Relaxed point defects in Zn3Mn2Ta6O20 (P1)

Each is one defect in a periodic cell, named by the atoms that it adds and removes. Nearby atoms may have rearranged, and its site needn't be the most stable one. Unless it was free, the lattice is the bulk crystal's, which may come from another functional.

One O vacancy (Mn8O79Ta24Zn12, net moment 1.1 μB), relaxed in r2SCAN+U:
123
Lattice="-5.7871 -5.424 7.2201 8.4945 -5.3997 7.2094 -10.585 3.5305 14.4344" pbc="T T T"
O -0.605 -1.611 2.969
O -2.545 -0.589 4.218
Zn -4.092 -0.396 5.429
Zn -1.007 -3.688 5.548
O 2.337 -2.361 5.803
O -0.343 -1.69 5.763
O -3.06 -0.175 7.139
Ta 4.392 -5.279 7.234
O 0.403 -3.863 7.212
O -2.241 -3.809 7.193
O 4.906 -3.587 7.242
Ta 0.986 -1.964 7.232
O 5.536 -6.015 8.64
O 2.889 -5.27 8.612
O -4.277 -5.215 8.641
O -1.509 -6.025 8.714
O -4.864 -2.41 8.7
O 2.29 -2.421 8.69
O -0.369 -1.668 8.689
Mn -1.01 -3.741 8.958
Mn -4.161 -0.326 8.986
Ta -1.177 -7.433 10.028
Ta 5.974 -7.392 9.953
Ta -4.517 -3.81 10.004
Ta 2.62 -3.779 10.037
O -6.419 -4.246 10.238
O 0.711 -4.248 10.203
O -5.895 0.14 10.232
O 0.731 -7.028 10.266
O -2.615 -3.423 10.259
O -2.594 -0.607 10.27
O -1.207 -6 11.472
O -4.437 -5.26 11.514
O 2.688 -5.235 11.515
O -4.587 -2.394 11.526
O -7.821 -1.675 11.498
O -0.672 -1.689 11.485
O -7.858 1.16 11.479
Ta -6.369 -5.673 11.719
Ta 0.731 -5.575 11.736
Ta -2.631 -2.022 11.745
Zn 0.486 -8.985 12.615
Zn -2.766 -5.818 12.671
Zn -6.251 -1.895 12.734
O 3.684 -7.723 13.006
O 1.004 -7.029 13
O -6.731 -4.282 13.011
O 0.386 -4.193 13.016
O -2.909 -0.569 12.992
O -5.551 0.194 13.023
O -9.547 -3.387 13.09
O -2.434 -3.41 13.085
O 1.7 -9.22 14.399
Ta 2.347 -7.325 14.448
O -1.719 -5.59 14.371
Ta -7.994 -3.887 14.445
Zn -3.967 -3.701 14.405
Zn 3.176 -3.633 14.384
O -7.423 -2.057 14.387
O -4.79 -2.033 14.443
O -0.422 -2.016 14.434
O -8.361 1.586 14.354
O -4.336 -5.541 14.499
O 2.812 -5.486 14.499
Ta -0.901 -3.856 14.472
Ta -4.239 -0.199 14.458
O -9.559 -3.419 15.83
O 0.991 -7.057 15.904
O -6.812 -4.264 15.946
O 0.331 -4.24 15.931
O -2.439 -3.442 15.878
O -10.17 -0.602 15.903
O -5.567 0.204 15.871
Mn -2.827 -5.757 16.211
Mn -6.289 -1.938 16.184
Mn -9.469 1.449 16.178
Mn 0.438 -9.085 16.302
Ta -6.434 -5.71 17.213
Ta 0.692 -5.664 17.204
Ta -9.852 -2.018 17.169
Ta -2.672 -2.035 17.237
O -11.752 -2.461 17.423
O -1.253 -8.834 17.479
O -1.244 -6.025 17.473
O -4.555 -5.236 17.458
O -4.608 -2.429 17.464
O -7.925 -1.667 17.465
O -7.899 1.116 17.477
O -3.228 -7.815 18.712
O -6.53 -4.27 18.742
O -9.79 -3.454 18.668
O -9.877 -0.642 18.738
O -13.114 0.113 18.692
O -5.97 0.092 18.726
O -2.642 -3.424 18.775
Ta -11.729 -3.858 18.92
Ta -4.594 -3.821 18.949
Ta -7.963 -0.255 18.941
Ta -1.281 -7.391 18.974
Zn -8.225 -4.064 19.616
Zn -0.939 -4.007 19.871
Zn -4.958 -7.314 20.015
O -1.632 -5.949 20.214
O -4.328 -5.283 20.214
O -12.026 -2.461 20.229
O -5.041 -2.492 20.291
O -7.688 -1.714 20.311
O -14.865 -1.639 20.307
O -3.554 -7.455 21.62
Ta -2.994 -5.548 21.648
O -9.091 -3.821 21.621
Zn -9.313 -1.95 21.612
Zn -2.134 -1.855 21.62
O -2.499 -3.71 21.692
Ta -13.315 -2.112 21.673
O -4.343 -5.282 23.091
O -8.742 -6.028 23.166
Mn -4.957 -7.363 23.395
Mn -8.201 -3.941 23.623
O -6.555 -7.08 24.728
O -6.537 -4.263 24.666
O -8.507 -5.997 25.93
Ta -6.541 -5.645 26.19
